Relaxed structures from a DFT study of gaseous SiBr(OMe)3; name: bromotrimethoxysilane

They can include metastable forms and fragments. An ion may have rearranged or come apart. Learned potentials proposed many of the starting structures.

The neutral form of SiBr(OMe)3 (1 Br, 3 C, 9 H, 3 O and 1 Si atoms, singlet), relaxed in ωB97X-D3(BJ):
17
pbc="F F F"
Si -0.023 -0.036 -0.03
Br -1 -1.572 -1.31
C 1.14 -1.841 1.581
O 0.313 -0.699 1.405
H 0.734 -2.708 1.034
H 2.165 -1.641 1.229
H 1.169 -2.078 2.655
C -2.342 1.096 0.709
O -1.04 1.207 0.151
H -2.809 2.091 0.685
H -2.292 0.748 1.754
H -2.961 0.395 0.126
C 1.384 1.031 -2.052
O 1.336 0.452 -0.755
H 2.436 1.241 -2.293
H 0.975 0.339 -2.806
H 0.814 1.974 -2.082

The cation of SiBr(OMe)3 (1 Br, 3 C, 9 H, 3 O and 1 Si atoms, charge +1, doublet), relaxed in ωB97X-D3(BJ):
17
pbc="F F F"
Si -0.139 -0.134 -0.274
Br -1.259 -1.73 -1.416
C 0.169 -2.083 1.68
O -0.625 -1.094 0.995
H -0.478 -2.94 1.901
H 1.046 -2.368 1.084
H 0.487 -1.61 2.624
C -2.202 1.702 -0.247
O -0.829 1.279 -0.36
H -2.252 2.737 -0.605
H -2.516 1.654 0.805
H -2.849 1.063 -0.865
C 2.333 0.759 -1.099
O 1.419 -0.184 -0.495
H 1.882 1.761 -1.133
H 3.241 0.775 -0.484
H 2.574 0.412 -2.112

The anion of SiBr(OMe)3 (1 Br, 3 C, 9 H, 3 O and 1 Si atoms, charge -1, doublet), relaxed in ωB97X-D3(BJ):
17
pbc="F F F"
Si -0.125 -0.358 0.072
Br -1.586 -1.135 -2.146
C 1.577 -1.533 1.785
O 0.571 -0.569 1.614
H 1.303 -2.508 1.334
H 2.533 -1.21 1.329
H 1.745 -1.693 2.866
C -2.421 0.965 0.602
O -1.044 1.012 0.323
H -2.828 1.99 0.538
H -2.617 0.583 1.622
H -2.957 0.329 -0.125
C 1.163 0.846 -2.008
O 1.211 0.181 -0.769
H 2.126 1.37 -2.158
H 1.001 0.141 -2.84
H 0.348 1.59 -2.039
